Relaxed structures: P63/mmc CuS(0001) on C2/c Bi2Se3O10(110)

11 cells of CuS(0001) on 2 of Bi2Se3O10(110), with [5-4-10] along [1-12]; the film is strained by +1.9% and −4.3% in the plane and +0.6% along its normal. The learned potential PET-MAD placed the film on the substrate, for up to three pairs of terminations. DFT then relaxed up to 6 Å on each side of the interface, with the rest of the substrate held and the rest of the film rigid, and the same atoms of each slab alone.

The strained slab of P63/mmc CuS(0001) alone (66 Cu and 66 S atoms), relaxed in r2SCAN+rVV10:
132
Lattice="4.9895 8.1587 0 -11.0677 8.1587 0 0 0 26.88" pbc="T T F"
Cu 0.484 3.57 6.637
Cu -2.988 5.053 6.637
Cu 3.304 5.795 6.638
Cu -6.46 6.537 6.638
Cu -0.168 7.278 6.637
Cu -9.932 8.02 6.637
Cu -3.64 8.761 6.637
Cu 2.653 9.503 6.637
Cu -7.112 10.245 6.637
Cu -0.819 10.987 6.637
Cu -4.291 12.47 6.637
S -0.195 1.53 6.86
S -3.667 3.014 6.86
S -0.847 5.239 6.859
S -4.319 6.722 6.861
S 1.974 7.464 6.86
S -7.791 8.206 6.86
S -1.499 8.947 6.86
S -4.97 10.431 6.86
S -8.442 11.914 6.861
S -2.15 12.656 6.86
S -5.622 14.139 6.86
S -0.209 1.566 9.03
S -3.682 3.05 9.03
S -0.861 5.275 9.03
S -4.333 6.758 9.03
S 1.96 7.5 9.03
S -7.805 8.241 9.03
S -1.513 8.983 9.03
S -4.984 10.466 9.03
S -8.456 11.95 9.031
S -2.164 12.691 9.03
S -5.636 14.175 9.03
Cu -1.547 3.243 9.774
Cu -5.019 4.726 9.774
Cu 1.274 5.468 9.774
Cu -2.198 6.951 9.774
Cu 4.094 7.693 9.774
Cu -5.67 8.435 9.774
Cu 0.622 9.176 9.774
Cu -9.143 9.918 9.774
Cu -2.85 10.66 9.774
Cu -6.321 12.143 9.774
Cu -3.502 14.369 9.774
S -1.508 3.185 12.056
Cu 0.63 3.375 12.057
S -4.98 4.668 12.056
Cu -2.842 4.859 12.057
S 1.313 5.41 12.056
Cu -6.314 6.342 12.057
S -2.159 6.893 12.056
Cu -0.021 7.084 12.057
S 4.133 7.635 12.056
Cu -9.786 7.825 12.057
S -5.631 8.377 12.056
Cu -3.494 8.567 12.057
S 0.661 9.118 12.056
Cu 2.799 9.309 12.057
S -9.103 9.86 12.056
Cu -6.966 10.051 12.057
S -2.811 10.602 12.056
Cu -0.673 10.792 12.057
S -6.283 12.085 12.056
Cu -4.145 12.276 12.057
Cu -7.617 13.759 12.057
S -3.462 14.31 12.056
Cu -1.465 3.131 14.384
Cu -4.937 4.614 14.384
Cu 1.356 5.356 14.384
Cu -2.116 6.839 14.384
Cu 4.176 7.581 14.384
Cu -5.588 8.323 14.384
Cu 0.704 9.064 14.384
Cu -9.06 9.806 14.384
Cu -2.768 10.548 14.384
Cu -6.24 12.031 14.384
Cu -3.419 14.256 14.384
S -0.125 1.449 15.102
S -3.597 2.933 15.102
S -0.777 5.158 15.102
S -4.249 6.641 15.102
S 2.044 7.383 15.102
S -7.721 8.124 15.102
S -1.428 8.866 15.102
S -4.9 10.35 15.102
S -8.372 11.833 15.102
S -2.08 12.575 15.102
S -5.552 14.058 15.102
S -0.131 1.461 17.194
S -3.603 2.945 17.194
S -0.782 5.17 17.194
S -4.255 6.653 17.194
S 2.038 7.395 17.194
S -7.727 8.136 17.194
S -1.434 8.878 17.194
S -4.906 10.362 17.194
S -8.378 11.845 17.194
S -2.086 12.587 17.194
S -5.558 14.07 17.194
Cu 0.555 3.49 17.96
Cu -2.917 4.973 17.96
Cu 3.375 5.715 17.96
Cu -6.389 6.457 17.96
Cu -0.097 7.199 17.96
Cu -9.861 7.94 17.96
Cu -3.569 8.682 17.96
Cu 2.724 9.424 17.96
Cu -7.041 10.165 17.96
Cu -0.748 10.907 17.96
Cu -4.22 12.39 17.96
S 0.578 3.476 20.237
S -2.894 4.959 20.237
S 3.398 5.701 20.237
S -6.366 6.442 20.237
S -0.074 7.184 20.237
S -9.838 7.926 20.237
S -3.546 8.668 20.237
S 2.747 9.409 20.237
S -7.018 10.151 20.237
S -0.725 10.893 20.237
S -4.197 12.376 20.237
Cu -1.558 3.282 20.261
Cu -5.031 4.766 20.261
Cu 1.262 5.507 20.261
Cu -2.21 6.991 20.261
Cu 4.082 7.733 20.261
Cu -5.682 8.474 20.261
Cu 0.61 9.216 20.261
Cu -9.154 9.958 20.261
Cu -2.862 10.699 20.261
Cu -6.334 12.183 20.261
Cu -3.513 14.408 20.261

The interface (24 Bi, 66 Cu, 120 O, 66 S and 36 Se atoms), relaxed in r2SCAN+rVV10:
312
Lattice="4.9895 8.1587 0 -11.0677 8.1587 0 0 0 50.4" pbc="T T F"
O -1.883 3.97 7.261
O -4.922 12.128 7.261
Se -0.945 5.338 7.683
Se -3.984 13.496 7.683
O 0.618 4.829 7.88
O -2.421 12.988 7.88
O -4.752 4.721 8.539
O -7.791 12.88 8.539
Se -5.075 6.401 8.693
Se 2.954 6.401 8.693
O -9.153 8.04 9.034
O -1.125 8.04 9.034
O -6.527 8.93 9.033
O 1.502 8.93 9.033
Bi -3.015 3.434 9.137
O -3.564 6.994 9.126
Bi -6.054 11.593 9.137
O -6.603 15.153 9.126
O -1.405 5.194 9.421
O -4.445 13.353 9.421
O -0.912 2.332 9.818
Se -7.992 8.956 9.759
Se 0.036 8.956 9.759
O -3.951 10.491 9.818
O -8.399 10.561 9.766
O -0.371 10.561 9.766
O -5.968 6.279 10.179
O 2.061 6.279 10.179
Bi 1.12 4.25 10.334
Bi -1.919 12.408 10.334
Bi -2.169 6.79 10.85
Bi -5.208 14.948 10.85
O -3.29 4.762 11.139
O -6.329 12.921 11.139
O -8.043 8.4 11.32
O -0.014 8.4 11.32
Se -1.027 1.764 11.373
Se -4.066 9.923 11.373
O -3.909 8.288 11.498
O 4.119 8.288 11.498
O -0.056 5.457 11.921
O -3.095 13.616 11.921
O -2.549 2.007 11.955
O -5.588 10.165 11.955
O 0.163 2.527 12.195
O -5.617 4.169 12.243
O 2.411 4.169 12.243
O -2.877 10.686 12.195
Se -4.022 4.433 12.681
Se -7.061 12.592 12.681
Bi -6.23 7.69 12.76
Bi 1.799 7.69 12.76
O -4.122 6.107 13.2
O -7.161 14.266 13.2
Se -0.033 4.947 13.598
O -9.845 8.015 13.607
O -1.816 8.015 13.607
Se -3.072 13.106 13.598
O -1.692 5.171 13.914
O -7.426 9.191 13.922
O 0.603 9.191 13.922
O -4.731 13.33 13.914
O -7.301 6.347 14.229
O 0.728 6.347 14.229
Se -9.084 9.415 14.238
Se -1.056 9.415 14.238
O -4.996 8.256 14.636
O 3.033 8.256 14.636
Bi -2.931 6.66 15.053
Bi -5.97 14.819 15.053
Se -2.031 1.76 15.224
Se -5.07 9.919 15.224
O -0.372 1.884 15.591
O -3.677 4.234 15.566
O -3.411 10.043 15.591
O -6.716 12.392 15.566
O 1.613 3.772 15.801
O -1.426 11.931 15.801
O -9.01 8.916 15.93
O -0.981 8.916 15.93
Se -5.046 4.407 16.476
O -1.118 5.97 16.519
Se -8.085 12.566 16.476
O -4.157 14.129 16.519
O -5.132 6.05 16.675
O 2.897 6.05 16.675
O -5.831 9.608 16.728
O 2.198 9.608 16.728
Bi -6.946 7.642 16.977
Bi 1.083 7.642 16.977
Bi 0.867 1.933 17.466
Bi -2.172 10.092 17.466
O -3.287 8.125 17.714
O 4.742 8.125 17.714
O -0.946 3.525 17.767
O -3.985 11.684 17.767
O -8 11.764 17.923
O 0.029 11.764 17.923
Se -1.032 5.168 17.966
Se -4.071 13.326 17.966
O -8.136 8.818 18.512
O -0.108 8.818 18.512
O -7.691 5.803 18.641
O 0.337 5.803 18.641
O -2.401 5.341 18.876
O -5.706 7.691 18.851
O 2.323 7.691 18.851
O -5.44 13.5 18.876
Se -4.047 7.815 19.218
Se 3.981 7.815 19.218
Bi -3.147 2.915 19.389
Bi -6.186 11.073 19.389
O -1.083 1.319 19.806
O -4.122 9.478 19.806
O 1.223 3.228 20.213
Se -8.062 8.318 20.204
Se -0.033 8.318 20.204
O -1.816 11.387 20.213
O -4.387 4.404 20.529
O -9.72 8.542 20.52
O -1.692 8.542 20.52
O -7.426 12.563 20.529
Se -6.045 4.628 20.844
Se 1.983 4.628 20.844
O -7.301 9.718 20.835
O 0.728 9.718 20.835
O -1.956 3.468 21.242
O -4.996 11.627 21.242
Bi 0.141 1.905 21.657
Bi -2.897 10 21.698
Se -2.011 5.151 21.799
Se -5.022 13.292 21.802
O -3.399 13.416 22.201
O -0.423 5.269 22.254
O -3.522 7.594 22.254
O 4.479 7.66 22.343
O -6.215 7.006 22.432
O 1.748 7.256 22.37
O 2.046 4.098 22.494
O -1.006 12.196 22.493
Se -4.906 7.683 23.148
Se 3.057 7.815 23.164
O -1.088 9.244 23.18
O -9.139 9.529 23.216
O -2.893 4.84 23.286
O -5.086 9.314 23.313
O -5.806 13.022 23.342
Bi 1.005 10.8 23.419
O 2.991 9.44 23.478
Bi -6.922 10.865 23.546
Bi -2.119 13.287 24.118
Bi 1.063 5.243 24.232
O -8.821 7.052 24.216
O -3.215 11.335 24.211
O -0.85 6.881 24.533
O -0.189 3.383 24.552
O -4.757 6.911 24.608
O 3.105 6.94 24.577
Se -8.968 8.652 24.615
Se -0.943 8.533 24.689
O -0.294 11.882 24.875
O -8.172 12.089 24.915
O 0.547 9.121 25.12
O -7.539 9.229 25.19
O -2.776 3.256 25.305
O -5.665 11.079 25.347
Bi -5.803 14.223 25.367
Bi -2.875 5.666 25.5
O -10.25 8.739 25.62
O -2.172 8.835 25.694
Se -4.037 11.272 25.738
Se -1.146 2.988 25.905
O -4.031 13.009 25.916
O 1.535 5.103 26.629
Se -0.202 11.656 26.632
O -1.189 4.472 26.73
Se -8.263 12.184 26.729
O -4.514 5.074 26.898
O -1.809 11.956 26.904
O -6.87 13.156 26.944
Cu -2.494 11.639 28.878
Cu -1.213 4.199 28.994
Cu -4.707 5.564 29.105
Cu 1.554 6.305 29.327
Cu -5.987 13.008 29.31
S 0.049 2.475 29.443
Cu -1.946 7.866 29.412
S 2.207 8.366 29.448
S -7.49 9.136 29.42
Cu -5.344 9.367 29.445
S -5.347 15.08 29.419
S -0.585 6.212 29.51
Cu -8.185 7.09 29.487
S -4.08 7.613 29.478
Cu 4.352 8.591 29.47
S -1.253 9.899 29.513
Cu 0.898 10.09 29.483
S -4.573 11.378 29.479
S -3.295 3.939 29.584
S -6.813 5.446 29.605
S -8.136 12.814 29.625
Cu -8.883 10.764 29.738
Cu 0.084 2.449 31.733
Cu 2.252 8.39 31.734
Cu -7.515 9.139 31.714
Cu -5.342 15.076 31.719
Cu -3.39 3.932 31.818
Cu -6.865 5.428 31.83
Cu -0.578 6.178 31.773
Cu -4.044 7.651 31.753
Cu -1.22 9.875 31.771
Cu -4.683 11.357 31.75
Cu -8.175 12.829 31.874
S -2.043 2.253 32.539
S 0.749 4.487 32.543
S -2.702 5.969 32.539
S 3.598 6.713 32.536
S -6.169 7.456 32.542
S 0.126 8.197 32.54
S -9.637 8.936 32.532
S -3.345 9.673 32.537
S -6.805 11.15 32.544
S -0.531 11.902 32.546
S -4.006 13.386 32.537
S -2.052 2.26 34.631
S 0.769 4.485 34.631
S -2.703 5.968 34.631
S 3.589 6.71 34.631
S -6.175 7.452 34.631
S 0.117 8.194 34.631
S -9.647 8.935 34.631
S -3.355 9.677 34.631
S -6.827 11.16 34.631
S -0.534 11.902 34.631
S -4.006 13.386 34.631
Cu -0.711 0.578 35.35
Cu -1.363 4.286 35.35
Cu -4.835 5.77 35.35
Cu 1.458 6.512 35.35
Cu -8.307 7.253 35.35
Cu -2.014 7.995 35.35
Cu -5.487 9.478 35.35
Cu 0.806 10.22 35.35
Cu -8.959 10.962 35.35
Cu -2.666 11.704 35.35
Cu -6.138 13.187 35.35
S -0.673 0.526 37.676
Cu 0.01 2.561 37.674
Cu -3.462 4.044 37.674
S -1.324 4.235 37.676
Cu 2.831 4.786 37.674
Cu -6.934 5.527 37.674
S -4.796 5.718 37.676
Cu -0.641 6.269 37.674
S 1.496 6.46 37.676
S -8.268 7.202 37.676
Cu -4.113 7.752 37.674
S -1.976 7.944 37.676
Cu 2.179 8.494 37.674
Cu -7.585 9.236 37.674
S -5.448 9.427 37.676
Cu -1.293 9.978 37.674
S 0.845 10.169 37.676
S -8.92 10.91 37.676
Cu -4.765 11.461 37.674
S -2.627 11.652 37.676
S -6.099 13.135 37.676
Cu -5.416 15.17 37.674
Cu -0.69 0.568 39.985
Cu -1.342 4.276 39.985
Cu -4.814 5.76 39.985
Cu 1.479 6.501 39.985
Cu -8.286 7.243 39.985
Cu -1.993 7.985 39.985
Cu -5.465 9.468 39.985
Cu 0.827 10.21 39.985
Cu -8.937 10.952 39.985
Cu -2.645 11.693 39.985
Cu -6.117 13.177 39.985
S -2.027 2.243 40.692
S 0.794 4.468 40.692
S -2.678 5.952 40.692
S 3.614 6.693 40.692
S -6.15 7.435 40.692
S 0.142 8.177 40.692
S -9.623 8.918 40.692
S -3.33 9.66 40.692
S -6.802 11.144 40.692
S -0.509 11.885 40.692
S -3.981 13.369 40.692
S -2.008 2.248 42.877
S 0.813 4.473 42.877
S -2.66 5.956 42.877
S 3.633 6.698 42.877
S -6.132 7.44 42.877
S 0.161 8.181 42.877
S -9.604 8.923 42.877
S -3.311 9.665 42.877
S -6.783 11.148 42.877
S -0.491 11.89 42.877
S -3.963 13.373 42.877
Cu 0.132 2.434 43.111
Cu -3.34 3.918 43.111
Cu -6.812 5.401 43.111
Cu -0.519 6.143 43.111
Cu -3.991 7.626 43.111
Cu 2.301 8.368 43.111
Cu -7.464 9.11 43.111
Cu -1.171 9.851 43.111
Cu -4.643 11.335 43.111
Cu -8.115 12.818 43.111
Cu -5.295 15.043 43.111

The strained slab of P63/mmc CuS(0001) alone (66 Cu and 66 S atoms), relaxed in r2SCAN+rVV10:
132
Lattice="4.9895 8.1587 0 -11.0677 8.1587 0 0 0 26.88" pbc="T T F"
S 0.081 2.383 6.635
S -3.391 3.866 6.635
Cu -1.259 4.059 6.643
S -6.863 5.35 6.634
Cu -4.731 5.542 6.644
S -0.571 6.091 6.635
Cu 1.562 6.284 6.642
Cu -8.203 7.025 6.644
S -4.043 7.575 6.635
Cu -1.91 7.767 6.641
S 2.25 8.316 6.635
Cu 4.383 8.509 6.647
S -7.515 9.058 6.635
Cu -5.382 9.25 6.642
S -1.222 9.8 6.635
Cu 0.911 9.992 6.641
Cu -8.855 10.734 6.642
S -4.694 11.283 6.635
Cu -2.561 11.475 6.645
S -8.166 12.767 6.635
Cu -6.034 12.959 6.644
S -5.346 14.992 6.634
Cu 0.075 2.395 8.911
Cu -3.397 3.879 8.911
Cu -6.869 5.362 8.911
Cu -0.577 6.104 8.912
Cu -4.049 7.587 8.911
Cu 2.244 8.329 8.911
Cu -7.521 9.07 8.911
Cu -1.228 9.812 8.911
Cu -4.7 11.296 8.911
Cu -8.172 12.779 8.911
Cu -5.352 15.004 8.911
S -2.051 2.197 9.697
S 0.77 4.422 9.697
S -2.702 5.905 9.697
S 3.59 6.647 9.697
S -6.174 7.389 9.697
S 0.118 8.13 9.697
S -9.646 8.872 9.697
S -3.354 9.614 9.697
S -6.826 11.097 9.697
S -0.533 11.839 9.697
S -4.005 13.322 9.697
S -2.057 2.197 11.786
S 0.764 4.422 11.786
S -2.708 5.906 11.786
S 3.584 6.647 11.786
S -6.18 7.389 11.786
S 0.112 8.131 11.786
S -9.652 8.873 11.786
S -3.36 9.614 11.786
S -6.832 11.098 11.786
S -0.539 11.839 11.786
S -4.011 13.323 11.786
Cu -1.368 4.224 12.506
Cu -4.84 5.707 12.506
Cu 1.453 6.449 12.506
Cu -8.312 7.191 12.506
Cu -2.019 7.932 12.506
Cu 4.273 8.674 12.506
Cu -5.491 9.416 12.506
Cu 0.801 10.157 12.506
Cu -8.964 10.899 12.506
Cu -2.671 11.641 12.506
Cu -6.143 13.124 12.506
Cu 0.006 2.498 14.829
Cu -3.467 3.981 14.829
S -1.329 4.172 14.831
Cu 2.826 4.723 14.829
Cu -6.939 5.465 14.829
S -4.801 5.656 14.831
Cu -0.646 6.206 14.829
S 1.492 6.397 14.831
S -8.273 7.139 14.831
Cu -4.118 7.69 14.829
S -1.981 7.881 14.831
Cu 2.175 8.431 14.829
S 4.312 8.622 14.831
Cu -7.59 9.173 14.829
S -5.453 9.364 14.831
Cu -1.298 9.915 14.829
S 0.84 10.106 14.831
S -8.925 10.848 14.831
Cu -4.77 11.398 14.829
S -2.632 11.589 14.831
S -6.104 13.073 14.831
Cu -5.421 15.107 14.829
Cu -1.347 4.213 17.14
Cu -4.819 5.697 17.14
Cu 1.474 6.439 17.14
Cu -8.291 7.18 17.14
Cu -1.998 7.922 17.14
Cu 4.294 8.664 17.14
Cu -5.47 9.405 17.14
Cu 0.822 10.147 17.14
Cu -8.942 10.889 17.14
Cu -2.65 11.631 17.14
Cu -6.122 13.114 17.14
S -2.032 2.18 17.847
S 0.789 4.406 17.847
S -2.683 5.889 17.847
S 3.609 6.631 17.847
S -6.155 7.372 17.847
S 0.137 8.114 17.847
S -9.627 8.856 17.847
S -3.335 9.597 17.847
S -6.807 11.081 17.847
S -0.514 11.823 17.847
S -3.986 13.306 17.847
S -2.013 2.185 20.032
S 0.808 4.41 20.032
S -2.665 5.894 20.032
S 3.628 6.635 20.032
S -6.136 7.377 20.032
S 0.156 8.119 20.032
S -9.609 8.86 20.032
S -3.316 9.602 20.032
S -6.788 11.085 20.032
S -0.496 11.827 20.032
S -3.968 13.311 20.032
Cu 0.127 2.371 20.266
Cu -3.345 3.855 20.266
Cu -6.817 5.338 20.266
Cu -0.524 6.08 20.266
Cu -3.996 7.563 20.266
Cu 2.296 8.305 20.266
Cu -7.468 9.047 20.266
Cu -1.176 9.788 20.266
Cu -4.648 11.272 20.266
Cu -8.12 12.755 20.266
Cu -5.299 14.98 20.266
